Relaxed structures: amorphous Si65Zn18Al17 oxide

A learned potential made each cell by melting and quenching, and DFT then relaxed it at 0 K.

A cell of the glass, with its volume free (Al6O62Si23Zn7), relaxed in r2SCAN+rVV10:
98
Lattice="10.9877 0 0 0 10.9877 0 0 0 10.9877" pbc="T T T"
Si 7.03 0.003 0.094
Si 8.61 5.466 0.065
O 2.118 5.832 0.138
O 7.789 1.442 0.213
Si 5.897 7.053 0.241
Zn 0.88 2.503 0.28
O 4.745 5.923 0.357
O 5.492 0.31 0.526
O 8.052 3.999 0.52
Si 3.488 4.975 0.524
Si 3.946 10.884 0.495
O 0.011 0.956 0.644
O 3.524 9.342 0.774
O 10.617 9.372 1.046
O 7.595 9.835 1.031
O 9.615 6.144 1.09
Zn 0.428 5.685 1.321
O 3.187 0.996 1.438
O 0.881 3.839 1.649
O 5.828 7.805 1.644
Si 10.919 10.87 1.788
O 3.383 4.318 1.984
Zn 9.767 7.798 2.219
Zn 4.036 8.382 2.388
Al 6.915 9.057 2.465
O 0.531 7.081 2.653
O 1.279 10.853 2.747
O 9.715 0.108 2.814
Si 2.033 3.899 2.834
O 7.98 7.545 2.879
Si 2.536 0.869 2.956
O 5.311 9.801 2.976
O 2.15 2.395 3.417
O 3.103 7.273 3.482
O 6.399 5.435 3.74
Si 1.637 6.796 3.813
O 1.709 5.095 3.883
O 7.668 9.841 3.858
O 3.54 0.284 4.073
Si 7.448 6.608 4.112
Si 9.042 10.545 4.173
Si 5.078 10.72 4.286
O 6.046 1.021 4.42
Al 6.009 4.035 4.632
O 8.772 5.882 4.713
O 10.122 9.443 4.767
O 8.707 0.842 5.105
O 7.31 3.103 5.199
O 4.478 3.624 5.215
O 1.048 7.546 5.157
O 6.726 7.572 5.203
Si 7.246 1.512 5.447
O 5.192 9.784 5.602
Si 10.856 8.458 5.828
O 10.975 5.169 6.018
Si 9.55 5.876 6.121
Si 6.005 8.547 6.281
O 9.782 7.444 6.523
Al 3.554 3.67 6.621
O 6.869 1.078 6.948
O 3.072 5.393 6.887
O 1.795 3.263 6.952
O 0.516 9.357 7.006
Al 1.323 5.073 7.056
O 4.932 7.699 7.103
O 8.653 5.074 7.235
O 7.101 9.153 7.339
O 0.739 0.892 7.525
Al 7.624 10.804 7.829
O 9.339 10.795 7.76
Al 4.137 6.434 7.868
Si 10.88 10.528 7.949
Si 0.804 2.423 7.99
O 10.463 3.297 8.016
O 4.22 2.824 8.079
Si 9.168 4.158 8.459
O 5.169 5.202 8.585
O 1.036 5.65 8.662
O 8.166 3.026 9.026
Zn 3.187 1.517 9.088
O 3.05 7.265 9.07
Si 4.842 3.802 9.271
Zn 7.453 8.539 9.296
O 1.509 2.423 9.453
O 0.244 10.133 9.491
O 7.104 10.591 9.507
O 9.456 5.172 9.692
Si 1.678 6.64 9.719
Zn 3.887 8.873 9.825
O 9.203 8.382 9.919
O 3.536 10.892 9.869
O 5.652 8.049 9.959
O 5.932 3.044 10.163
O 3.586 3.866 10.333
O 0.729 7.745 10.353
Si 10.593 8.938 10.396
Si 7.504 2.85 10.504
O 7.309 6.387 10.821

A cell of the glass, with its volume free (Al6O61Si23Zn6), relaxed in r2SCAN+rVV10:
96
Lattice="11.165 0 0 0 11.165 0 0 0 11.165" pbc="T T T"
Si 2.01 3.555 0.121
O 3.638 9.77 0.052
Si 6.345 4.289 0.349
Al 0.305 1.09 0.385
Zn 5.506 9.28 0.404
O 10.313 6.401 0.455
O 3.681 7.105 0.523
O 1.849 2.01 0.635
O 10.173 9.043 0.662
O 1.467 8.368 0.824
Zn 3.438 1.03 1.057
O 10.239 1.938 1.234
O 5.121 4.805 1.247
O 7.244 3.369 1.317
O 0.854 10.884 1.319
O 2.255 4.555 1.398
O 7.243 7.491 1.449
Al 3.695 5.681 1.492
Si 0.386 9.387 1.473
Si 10.142 5.865 1.967
O 9.602 4.387 2.085
O 6.172 9.809 2.092
O 4.855 1.023 2.203
Si 10.317 2.939 2.456
O 0.467 6.054 2.813
Si 5.89 0.045 2.863
O 7.379 0.857 2.905
Al 7.353 2.728 2.855
Al 6.6 8.201 2.917
O 0.576 3.278 3.03
O 9.495 6.978 2.994
O 0.253 8.83 2.988
O 3.174 5.895 3.187
Al 1.679 4.667 3.301
O 4.986 7.675 3.309
O 9.118 2.348 3.523
Si 10.954 7.425 3.592
Si 8.645 0.816 4.09
O 9.769 10.904 4.132
Si 3.909 6.934 4.235
O 6.723 3.124 4.394
O 7.44 8.563 4.401
O 5.582 10.86 4.394
O 7.331 5.585 4.89
O 2.762 7.872 4.908
O 1.962 4.423 4.971
O 0.15 7.429 5.135
O 7.766 0.796 5.46
O 4.674 6.217 5.463
O 1.108 9.863 5.549
Si 7.331 4.051 5.564
Si 1.437 8.305 5.718
Si 6.318 0.096 5.781
Zn 10.252 10.132 5.825
Si 6.171 6.014 6.007
Si 7.443 8.611 6.004
O 2.67 1.794 6.17
O 11.144 2.587 6.215
Al 1.61 3.28 6.18
O 8.703 3.558 6.219
O 5.331 1.082 6.54
O 8.949 8.786 6.627
O 6.589 9.895 6.585
Zn 1.477 0.206 6.749
O 6.27 4.548 6.749
O 6.716 7.345 6.743
Si 3.893 1.415 7.183
Si 9.932 3.066 7.17
O 1.414 7.911 7.277
O 10.906 10.982 7.479
O 3.217 0.053 7.844
O 1.795 3.773 7.853
O 10.413 4.313 8.146
O 9.435 1.883 8.157
O 4.282 2.554 8.243
Zn 8.823 9.013 8.533
Si 10.098 0.503 8.746
Si 0.73 4.444 8.814
Si 1.182 7.54 8.801
O 1.159 5.984 9.084
O 8.949 10.678 9.274
O 10.92 8.072 9.451
O 2.416 8.262 9.572
Zn 3.553 10.774 9.587
Si 4.497 2.69 9.824
O 0.054 0.807 9.882
O 8.543 7.702 10.197
O 5.889 3.356 10.253
O 6.043 8.078 10.294
O 3.353 3.681 10.421
O 0.725 3.86 10.364
O 4.291 1.19 10.455
Si 10.048 7.795 10.812
O 7.133 5.562 10.851
Si 7.148 7.171 11.025
Si 2.825 8.317 11.143

A cell of the glass, with its volume free (Al6O64Si24Zn7), relaxed in r2SCAN+rVV10:
101
Lattice="11.1673 0 0 0 11.1673 0 0 0 11.1673" pbc="T T T"
O 7.654 3.974 0.182
O 1.522 2.33 0.304
O 10.378 10.87 0.385
O 10.261 8.22 0.539
O 1.448 9.405 0.539
O 4.142 9.446 0.543
Si 2.214 6.085 0.624
O 0.613 6.102 0.829
O 9.21 5.804 1.176
O 3.926 2.574 1.332
O 2.879 7.372 1.271
Si 2.807 8.967 1.311
O 8.002 1.608 1.371
Si 10.46 6.849 1.365
Al 9.486 0.598 1.516
O 2.847 4.89 1.474
Al 1.089 1.871 1.889
O 1.811 0.397 2.286
O 10.582 1.786 2.27
Si 3.421 3.704 2.347
O 8.829 10.827 2.832
O 10.446 7.155 2.959
O 2.748 9.35 2.95
O 2.032 3.045 3.091
Zn 7.547 1.441 3.23
O 4.561 4.201 3.38
Si 1.596 10.482 3.42
Zn 8.07 4.692 3.537
O 6.624 5.928 3.481
O 0.172 9.77 3.557
O 0.595 5.095 3.705
O 4.165 6.857 3.874
Si 5.097 5.611 4.019
Al 9.675 9.887 4.029
Zn 10.156 1.682 4.139
O 8.537 2.949 4.076
Zn 7.069 7.793 4.114
Si 10.718 6.209 4.254
O 6.376 0.688 4.35
Si 1.294 3.824 4.428
O 5.75 9.225 4.519
Zn 3.893 8.517 4.728
O 1.909 0.076 4.836
O 9.382 5.462 4.795
O 8.769 8.575 4.814
O 0.168 2.882 5.085
O 9.716 0.089 5.256
Si 6.133 10.613 5.261
O 2.458 4.317 5.365
O 0.25 7.027 5.462
O 5.22 5.251 5.726
Zn 9.486 3.653 5.755
O 6.971 7.205 6.031
O 4.506 2.587 6.208
O 2.851 9.368 6.236
O 7.501 10.264 6.287
O 5.018 11.032 6.335
Al 3.829 4.147 6.375
Si 2.094 10.806 6.379
Si 8.692 0.261 6.51
Al 8.192 8.439 6.585
O 8.221 1.763 6.695
Si 5.685 6.538 6.765
O 4.405 7.483 6.783
Si 4.427 1.219 7.008
Si 0.129 7.276 7.053
O 2.864 0.781 7.221
O 10.19 8.566 7.171
O 0.737 10.56 7.219
O 9.916 3.63 7.633
Al 3.11 8.278 7.645
O 1.515 7.592 7.741
O 10.512 6.104 7.822
O 3.459 4.918 7.87
O 9.428 10.922 7.894
Si 10.696 9.915 8.041
O 6.165 6.116 8.245
O 7.762 8.238 8.285
O 5.218 1.436 8.394
Zn 8.86 2.231 8.412
Si 10.673 4.689 8.6
O 1.051 4.309 8.836
O 3.639 9.014 9.105
Si 2.606 4.666 9.194
Si 6.92 7.237 9.218
O 11.089 9.469 9.514
Si 5.197 0.9 9.905
O 3.334 3.458 9.984
O 9.872 4.724 10.011
O 5.698 10.54 9.96
O 8.732 1.841 10.149
O 2.575 5.937 10.221
O 7.843 6.373 10.21
O 5.822 7.965 10.165
Si 4.782 9.214 10.213
O 3.684 0.947 10.496
O 6.111 1.923 10.751
Si 8.63 5.197 10.936
Si 3.073 2.316 11.087
Si 7.608 2.35 11.147
Si 11.094 9.52 11.149

A cell of the glass, with its volume free (Al6O61Si23Zn6), relaxed in r2SCAN+rVV10:
96
Lattice="10.9999 0 0 0 10.9999 0 0 0 10.9999" pbc="T T T"
Si 4.148 3.345 0.062
O 0.977 7.378 0.08
O 4.21 1.743 0.24
O 2.408 9.567 0.162
O 0.756 2.255 0.26
O 9.425 6.847 0.465
O 2.765 3.896 0.682
O 0.288 4.784 0.668
O 8.212 2.456 0.76
O 5.41 4.028 0.797
Si 4.917 0.439 0.885
Si 1.224 3.573 1.116
O 6.722 6.286 1.255
O 10.848 9.462 1.255
O 8.746 10.959 1.539
O 6.285 0.843 1.62
Si 3.147 9.423 1.731
Si 7.826 1.27 1.765
Si 5.945 5.064 1.926
O 4.14 8.15 1.887
Zn 10.256 7.37 2.036
O 3.877 10.829 2
Si 10.113 10.509 2.277
O 10.934 0.821 2.663
O 1.067 3.175 2.681
O 4.675 5.66 2.712
O 1.913 9.158 2.706
O 6.939 4.254 2.905
O 8.151 1.892 3.223
Si 4.288 7.143 3.19
O 0.256 7.159 3.494
Si 0.645 1.914 3.616
O 9.798 9.624 3.588
Si 1.567 8.002 3.823
O 2.857 7.027 3.919
Si 7.538 3.199 3.952
O 1.92 1.152 4.234
O 5.361 7.748 4.218
O 3.745 2.924 4.716
O 7.671 8.729 4.693
O 10.749 2.402 4.874
O 6.373 2.595 4.895
O 8.66 3.936 4.862
Si 9.057 9.466 5.033
O 1.485 8.868 5.17
Si 3.005 1.595 5.335
O 5.36 4.945 5.404
Si 6.331 8.216 5.419
Si 5.088 3.351 5.479
O 8.688 10.899 5.649
O 4.046 0.433 5.67
Si 9.695 3.145 5.843
O 9.996 8.582 6.028
O 6.865 6.908 6.268
Si 0.571 8.779 6.49
O 5.597 9.169 6.467
O 2.27 2.064 6.738
Si 5.888 5.716 6.723
O 8.825 2.162 6.785
O 10.422 4.255 6.808
Al 5.072 10.774 6.916
Si 8.176 0.655 7.016
O 4.864 3.019 7.067
O 0.58 10.296 7.12
O 6.575 0.65 7.186
O 1.943 5.203 7.529
O 1.142 7.726 7.519
O 4.668 6.222 7.631
Zn 2.106 0.406 7.703
O 6.809 4.729 7.697
Zn 2.984 3.559 7.834
Zn 2.84 6.999 7.891
Si 0.45 4.757 7.97
O 3.805 10.671 8.28
O 8.928 10.953 8.259
Al 5.838 3.387 8.48
Zn 8.424 5.637 8.468
Al 10.568 10.606 8.55
O 0.954 3.507 8.937
O 10.487 5.712 8.934
O 0.615 0.949 9.026
Zn 5.578 7.35 9.055
O 3.865 8.019 9.305
O 6.973 2.549 9.432
O 4.317 3.664 9.451
O 7.348 7.008 9.45
O 9.629 2.593 9.608
O 0.066 9.43 9.686
Al 3.811 9.678 9.738
Si 0.201 2.314 9.752
Si 8.23 3.057 10.278
O 8.247 4.688 10.319
Al 10.848 6.109 10.67
O 5.047 10.281 10.778
Al 7.838 6.306 10.983
Si 0.794 8.964 10.992
